Relaxed surfaces of Sr6La2Al4O15 (Cc)

Miller indices refer to the conventional cell with roughly a = 11.3 Å, b = 19.8 Å, c = 6.8 Å, beta = 90.1°. A slab's termination, or an adsorbate's site, needn't be the most stable one. Unless it was free, the lattice is the bulk crystal's, which may come from another functional.

A (010) slab (16 Al, 8 La, 60 O and 24 Sr atoms), relaxed in r2SCAN:
108
Lattice="6.7912 0 0 0.0014 11.353 0 0 0 35.4846" pbc="T T F"
Sr 3.375 11.339 8.171
Sr 1.994 5.638 8.274
O 2.601 9.196 8.634
O 0.224 7.336 8.693
O 0.243 3.99 8.791
O 2.487 1.977 8.878
O 4.331 5.642 9.311
Sr 4.731 8.108 9.431
Al 1.372 8.332 9.537
Sr 4.753 3.026 9.615
O 5.09 0.33 9.675
Al 1.356 3.016 9.696
O 2.275 6.998 10.414
O 2.331 4.313 10.508
Sr 6.646 5.671 10.701
O 0.564 9.116 10.903
Al 3.588 5.659 10.976
O 0.518 2.389 11.116
Al 4.696 0.09 11.35
Sr 1.396 0.075 11.489
O 3.811 9.955 11.644
O 4.688 7.054 11.69
O 4.733 4.343 11.795
O 3.776 1.47 11.937
La 2.433 8.174 12.539
O 5.951 0.033 12.667
La 2.457 3.259 12.733
La 5.853 8.911 12.846
La 5.878 2.53 13.035
O 2.586 5.709 13.025
O 0.334 7.116 13.719
O 1.3 9.993 13.68
O 1.314 1.372 13.783
O 0.437 4.242 14.089
Sr 4.83 5.78 14.159
Al 1.311 5.761 14.294
O 3.892 8.214 14.362
Al 0.271 11.328 14.519
O 3.963 3.368 14.592
Sr 3.322 11.314 14.68
O 5.815 1.411 15.233
O 5.814 9.889 15.177
O 1.841 6.051 15.925
Al 4.699 8.618 15.866
Al 4.695 2.626 16.005
Sr 1.218 8.599 16.096
O 1.208 11.279 16.06
Sr 1.218 2.562 16.227
O 5.432 7.184 16.537
O 3.614 1.555 16.857
O 3.658 9.479 16.966
O 5.411 3.813 17.07
Sr 5.767 11.238 17.336
Sr 3.529 5.655 17.676
Sr 0.134 5.655 17.809
Sr 2.371 11.238 18.149
O 2.015 3.813 18.415
O 0.262 9.479 18.519
O 0.218 1.555 18.628
O 2.036 7.184 18.948
Sr 4.613 2.562 19.257
Sr 4.613 8.599 19.389
O 4.603 11.279 19.424
Al 1.299 2.626 19.479
O 5.236 6.051 19.559
Al 1.304 8.618 19.619
O 2.42 1.411 20.252
O 2.419 9.889 20.308
Sr 6.718 11.314 20.805
O 0.568 3.368 20.893
Al 3.667 11.328 20.966
O 0.496 8.214 21.122
Al 4.706 5.761 21.191
Sr 1.435 5.78 21.325
O 3.833 4.242 21.395
O 4.71 1.372 21.701
O 3.73 7.116 21.766
O 4.696 9.993 21.805
La 2.482 2.53 22.45
O 5.981 5.709 22.459
La 2.458 8.911 22.639
O 2.555 0.033 22.818
La 5.852 3.259 22.752
La 5.829 8.174 22.946
O 0.38 1.47 23.548
O 1.338 4.343 23.69
O 1.292 7.054 23.795
O 0.415 9.955 23.841
Sr 4.791 0.075 23.995
Al 1.3 0.09 24.134
O 3.913 2.389 24.368
Al 0.193 5.659 24.508
O 3.96 9.116 24.582
Sr 3.25 5.671 24.784
O 5.726 4.313 24.977
O 5.671 6.998 25.071
O 1.695 0.33 25.81
Al 4.751 3.016 25.789
Sr 1.358 3.026 25.87
Al 4.767 8.332 25.947
Sr 1.336 8.108 26.054
O 0.935 5.642 26.174
O 5.882 1.977 26.606
O 3.639 3.99 26.694
O 3.62 7.336 26.792
O 5.996 9.196 26.851
Sr 5.39 5.638 27.211
Sr 6.771 11.339 27.314

A (110) slab (16 Al, 8 La, 60 O and 24 Sr atoms), relaxed in r2SCAN with the first 66 atoms held:
108
Lattice="6.7912 0 0 0.0007 11.4066 0 0 0 36.1112" pbc="T T F"
O 0.415 4.073 12.156
O 1.252 9.936 12.221
O 1.303 1.225 12.344
Sr 5.787 8.768 12.829
La 5.836 2.388 13.016
O 2.444 5.532 13.126
O 5.829 11.337 13.136
Sr 2.391 8.063 13.234
La 2.441 3.036 13.447
O 4.647 6.949 13.935
O 4.703 4.249 14.019
O 3.642 9.97 14.058
O 3.887 1.413 14.48
Sr 1.255 11.081 14.595
Al 4.695 11.259 14.566
Al 3.682 5.648 14.742
Sr 6.728 5.787 14.666
O 0.247 8.518 14.892
O 0.433 2.341 15.02
O 2.433 7.032 15.606
O 2.518 4.108 15.685
Sr 4.65 8.42 16.121
O 5.393 10.962 16.14
O 4.699 5.695 16.324
Al 1.299 8.306 16.261
Al 1.314 2.952 16.413
Sr 4.769 2.99 16.414
O 1.997 9.814 16.798
O 0.347 4.113 17.313
O 1.926 1.704 17.463
O 0.492 7.444 17.565
La 2.441 5.688 17.667
Sr 3.542 11.321 18.038
Sr 0.147 11.272 18.066
La 5.838 5.733 18.444
O 3.829 7.442 18.638
O 5.414 1.719 18.701
O 3.812 4.094 18.688
O 5.322 9.873 19.321
Al 4.709 2.967 19.698
Sr 1.276 2.839 19.773
O 1.308 5.615 19.78
Sr 1.374 8.318 19.902
Al 4.71 8.336 19.868
O 2.019 10.933 19.959
O 5.841 4.196 20.437
O 5.914 7.124 20.499
O 3.713 2.373 20.994
O 3.743 8.527 21.325
Sr 3.333 5.397 21.434
Al 0.287 5.533 21.353
Al 1.314 11.164 21.54
Sr 4.672 11.294 21.467
O 0.317 1.176 21.681
O 0.417 9.723 22.003
O 1.252 4.179 22.069
O 1.304 6.875 22.192
Sr 5.787 3.012 22.676
La 5.837 8.038 22.864
O 5.83 5.58 22.984
O 2.446 11.182 22.974
Sr 2.392 2.306 23.081
La 2.443 8.686 23.294
O 4.648 1.192 23.782
O 3.643 4.214 23.906
O 4.705 9.899 23.867
La 2.652 11.354 8.123
Sr 0.058 5.615 8.561
O 3.553 9.517 8.755
O 3.568 1.748 8.911
O 5.961 7.665 9.05
O 5.825 3.724 9.292
Al 4.802 8.758 9.801
O 1.392 11.327 9.848
Al 4.794 2.485 9.972
O 1.844 5.37 10.086
Sr 1.314 2.66 10.21
Sr 1.28 8.575 10.158
O 5.779 9.996 10.643
O 5.911 1.337 10.751
O 3.795 8.077 11.112
O 3.836 3.003 11.409
Al 0.167 11.283 11.4
Sr 4.585 5.651 11.62
Al 1.285 5.525 11.728
Sr 3.413 11.143 11.678
O 0.319 6.934 11.969
O 3.914 7.078 24.23
Sr 0.008 0.025 24.395
Al 4.676 5.516 24.382
Sr 1.181 5.285 24.491
Al 3.577 11.307 24.693
O 0.337 2.847 24.771
O 0.511 8.007 24.941
O 2.468 1.234 25.418
O 2.484 9.893 25.438
Sr 4.654 2.671 25.809
O 5.24 5.27 26.01
Sr 4.732 8.647 26.053
Al 1.377 2.421 26.154
Al 1.451 8.716 26.315
O 4.835 11.305 26.251
O 2.355 3.761 26.719
O 2.622 7.678 27.119
O 0.227 1.71 27.321
O 0.178 9.469 27.318
Sr 3.451 5.581 27.526
La 6.077 11.331 28

A (001) slab (16 Al, 8 La, 60 O and 24 Sr atoms), relaxed in r2SCAN with the first 43 atoms held:
108
Lattice="11.353 0 0 5.6765 9.8939 0 0 0 28.4076" pbc="T T F"
O 12.808 4.031 11.625
O 9.938 3.635 11.712
O 8.315 6.563 11.694
O 14.684 6.795 11.77
Sr 8.242 1.534 12.533
O 5.613 1.722 12.53
Sr 2.956 1.702 12.554
Al 11.45 3.471 12.592
O 7.062 3.998 12.582
O 4.343 4.106 12.586
Al 8.631 8.044 12.591
Al 13.982 8.191 12.577
Sr 5.794 6.39 12.652
O 11.74 1.867 13.204
O 7.145 8.63 13.297
O 15.199 9.233 13.275
La 8.919 5.021 13.72
La 13.9 5.221 13.719
O 9.884 7.346 13.723
O 12.781 7.412 13.712
Sr 11.236 9.487 13.67
O 11.394 4.837 13.796
Sr 5.669 3.094 14.611
Sr 11.348 0.028 14.82
O 7.224 0.837 14.921
O 3.783 0.69 14.991
O 7.132 5.863 15.021
Al 11.343 6.642 14.96
O 2.639 3.331 15.09
O 4.262 6.259 15.107
O 9.008 3.099 15.166
Sr 8.633 8.192 15.95
O 11.29 8.172 15.926
Sr 13.919 8.36 15.928
Al 8.306 1.702 15.973
Al 2.955 1.85 15.987
Sr 11.471 3.504 16.048
O 10.02 5.788 15.982
O 12.738 5.895 15.977
Al 5.774 6.423 15.988
O 6.064 8.027 16.6
O 9.523 0.661 16.671
O 1.469 1.264 16.692
Sr 5.528 0.208 6.934
O 10.813 7.95 7.495
O 7.366 0.383 8.363
Sr 11.148 0.502 8.434
O 3.76 0.579 8.397
O 9.532 2.589 8.481
O 2.265 3.327 8.49
O 7.371 6.241 8.516
O 4.201 6.452 8.515
Al 11.286 6.688 8.469
Al 2.916 1.886 9.216
Al 5.797 6.568 9.155
Al 8.347 1.563 9.255
O 12.706 6.382 9.344
Sr 8.506 8.227 9.267
Sr 14.246 8.265 9.444
Sr 11.457 3.621 9.502
O 10.143 5.906 9.456
O 5.927 8.283 9.684
O 1.453 1.189 9.989
La 3.311 4.877 9.989
La 8.144 4.69 10.071
O 9.469 0.556 10.222
Sr 5.565 0.501 10.304
O 7.166 2.439 10.305
O 4.162 2.548 10.385
O 5.742 5.151 10.421
O 12.791 8.954 11.542
Al 5.642 3.299 11.556
Sr 11.399 6.616 11.553
O 9.497 9.177 11.597
Sr 5.699 9.838 11.572
Sr 5.63 0.499 17.16
La 8.108 4.656 17.175
La 3.299 4.769 17.185
O 3.981 2.442 17.295
O 7.335 2.404 17.267
O 5.706 5.274 17.333
Sr 11.338 6.761 17.914
Sr 17.021 9.89 18.193
O 12.857 8.827 18.453
O 12.549 4.369 18.568
O 8.582 6.546 18.641
O 9.819 9.239 18.685
O 9.618 3.798 18.884
O 14.633 6.428 18.886
Sr 8.573 1.355 19.163
Sr 2.655 1.499 19.197
Sr 5.783 6.854 19.281
Al 11.261 3.517 19.483
Al 14.053 8.012 19.466
Al 8.738 8.125 19.484
O 11.644 1.881 19.624
O 7.206 8.822 19.674
O 15.374 9.05 19.703
O 6.255 1.686 20.225
Al 5.651 3.295 20.207
O 3.94 3.594 20.265
O 6.736 4.645 20.351
Sr 11.43 9.183 20.633
La 13.509 5.194 20.688
La 9.04 5.334 20.728
O 13.09 7.409 20.84
O 11.255 4.542 20.948
O 9.616 7.515 20.905
